Relaxed surfaces of Ca2Ir2O7 (Imma)

Miller indices refer to the conventional cell with roughly a = 7.2 Å, b = 10.1 Å, c = 7.3 Å. A slab's termination, or an adsorbate's site, needn't be the most stable one. Unless it was free, the lattice is the bulk crystal's, which may come from another functional.

A (011) slab (8 Ca, 8 Ir and 28 O atoms, net moment 1.7 μB), relaxed in r2SCAN with the first 18 atoms held:
44
Lattice="7.1897 0 0 3.5814 6.2342 0 0 0 25.5837" pbc="T T F"
Ca 3.758 2.175 11.078
Ca 7.353 2.175 11.078
Ca 5.548 5.292 11.078
Ir 9.143 5.292 11.078
O 10.674 6.178 11.848
O 4.226 0.039 12.142
O 5.464 3.162 12.125
O 2.14 3.645 12.142
O 2.562 1.483 13.442
O 7.449 2.557 13.732
O 5.928 5.185 13.732
Ca 0.251 0.145 14.044
Ir 3.846 0.145 14.044
Ir 2.042 3.262 14.044
Ir 5.637 3.262 14.044
O 5.346 1.339 14.355
O 3.824 3.968 14.355
O 8.711 5.042 14.646
O 9.544 5.524 7.647
O 3.739 0.516 7.709
O 2.31 2.985 7.709
Ca 7.396 4.281 8.012
Ir 5.54 1.098 8.137
Ir 3.712 4.257 8.137
Ir 1.993 1.154 8.19
O 5.18 2.998 8.226
O 7.345 1.813 8.266
O 5.231 5.466 8.266
O 5.402 0.795 10.032
O 3.38 4.288 10.032
O 2 1.157 10.109
O 7.627 4.414 10.191
O 3.449 0.296 15.912
O 1.975 2.844 15.912
O 5.881 3.404 15.932
O 0.691 0.4 16.148
Ca 5.74 1.23 16.931
Ca 3.926 4.364 16.931
Ca 7.628 4.415 17.058
Ir 2.088 1.208 17.166
O 9.403 5.442 17.639
O 3.603 2.085 17.764
O 7.988 2.104 18.091
O 5.803 5.878 18.091

A (011) slab (8 Ca, 8 Ir and 28 O atoms, net moment 1.7 μB), relaxed in r2SCAN with the first 22 atoms held:
44
Lattice="7.1897 0 0 3.5814 6.2342 0 0 0 25.5837" pbc="T T F"
O 7.988 2.104 6.242
O 5.803 5.878 6.242
O 3.603 2.085 6.57
O 9.403 5.442 6.694
Ir 2.088 1.208 7.167
Ca 7.628 4.415 7.276
Ca 5.74 1.23 7.402
Ca 3.926 4.364 7.402
O 0.691 0.4 8.186
O 3.449 0.296 8.422
O 1.975 2.844 8.422
O 5.881 3.404 8.402
O 8.711 5.042 9.688
O 5.346 1.339 9.979
O 3.824 3.968 9.979
Ca 0.251 0.145 10.29
Ir 3.846 0.145 10.29
Ir 2.042 3.262 10.29
Ir 5.637 3.262 10.29
O 7.449 2.557 10.601
O 5.928 5.185 10.601
O 2.562 1.483 10.892
O 4.23 0.007 12.217
O 5.472 3.167 12.238
O 2.113 3.665 12.217
O 10.683 6.183 12.507
Ca 3.706 2.145 13.076
Ca 7.398 2.254 13.106
Ca 5.639 5.292 13.106
Ir 9.178 5.312 13.294
O 7.642 4.423 14.141
O 1.983 1.148 14.195
O 5.387 0.811 14.309
O 3.387 4.267 14.309
Ir 2.045 1.184 16.107
O 7.399 1.831 16.139
O 5.273 5.503 16.139
Ir 5.598 1.14 16.191
O 5.251 3.039 16.193
Ir 3.777 4.287 16.191
Ca 7.443 4.308 16.319
O 3.788 0.556 16.581
O 2.369 3.008 16.581
O 9.577 5.543 16.624

A (011) slab with H added as an adsorbate (8 Ca, 1 H, 8 Ir and 28 O atoms, net moment 0.6 μB), relaxed in r2SCAN with the first 22 atoms held:
45
Lattice="7.1897 0 0 3.5814 6.2342 0 0 0 25.5837" pbc="T T F"
O 9.544 5.524 6.397
O 3.739 0.516 6.459
O 2.31 2.985 6.459
Ca 7.396 4.281 6.762
Ir 5.54 1.098 6.887
Ir 1.993 1.154 6.94
Ir 3.712 4.257 6.887
O 7.345 1.813 7.016
O 5.18 2.998 6.976
O 5.231 5.466 7.016
O 5.402 0.795 8.782
O 3.38 4.288 8.782
O 2 1.157 8.859
O 7.627 4.414 8.941
Ca 3.758 2.175 9.828
Ca 7.353 2.175 9.828
Ca 5.548 5.292 9.828
Ir 9.143 5.292 9.828
O 10.674 6.178 10.598
O 4.226 0.039 10.892
O 5.464 3.162 10.875
O 2.14 3.645 10.892
O 2.559 1.481 12.127
O 7.448 2.561 12.47
O 5.931 5.183 12.47
Ir 3.833 0.144 12.808
Ca 0.299 0.173 12.782
Ir 2.034 3.252 12.808
Ir 5.635 3.262 12.794
O 5.349 1.332 13.087
O 3.819 3.975 13.087
O 8.665 5.015 13.506
O 3.444 0.313 14.684
O 1.986 2.83 14.684
O 5.817 3.367 14.715
O 0.556 0.322 14.928
Ca 5.669 1.206 15.61
Ca 3.869 4.315 15.611
Ca 7.561 4.376 15.695
Ir 2.031 1.176 15.924
O 3.558 2.06 16.593
O 9.314 5.392 16.719
O 7.916 2.111 16.795
O 5.773 5.813 16.796
H 9.32 5.396 17.679

A (011) slab (8 Ca, 8 Ir and 28 O atoms, net moment 1.7 μB), relaxed in r2SCAN with the first 22 atoms held:
44
Lattice="7.1897 0 0 3.5814 6.2342 0 0 0 25.5837" pbc="T T F"
O 9.544 5.524 6.397
O 3.739 0.516 6.459
O 2.31 2.985 6.459
Ca 7.396 4.281 6.762
Ir 5.54 1.098 6.887
Ir 1.993 1.154 6.94
Ir 3.712 4.257 6.887
O 7.345 1.813 7.016
O 5.18 2.998 6.976
O 5.231 5.466 7.016
O 5.402 0.795 8.782
O 3.38 4.288 8.782
O 2 1.157 8.859
O 7.627 4.414 8.941
Ca 3.758 2.175 9.828
Ca 7.353 2.175 9.828
Ca 5.548 5.292 9.828
Ir 9.143 5.292 9.828
O 10.674 6.178 10.598
O 4.226 0.039 10.892
O 5.464 3.162 10.875
O 2.14 3.645 10.892
O 2.565 1.485 12.145
O 7.457 2.548 12.437
O 5.924 5.197 12.437
Ca 0.232 0.135 12.767
Ir 3.829 0.151 12.815
Ir 2.038 3.245 12.814
Ir 5.654 3.272 12.8
O 5.35 1.345 13.116
O 3.831 3.969 13.117
O 8.682 5.025 13.314
O 3.434 0.273 14.676
O 1.947 2.842 14.676
O 5.911 3.421 14.681
O 0.704 0.408 14.874
Ca 5.745 1.232 15.664
Ca 3.929 4.368 15.664
Ir 2.072 1.199 15.926
Ca 7.62 4.41 15.88
O 9.407 5.445 16.344
O 3.591 2.079 16.495
O 7.966 2.084 16.86
O 5.774 5.87 16.861
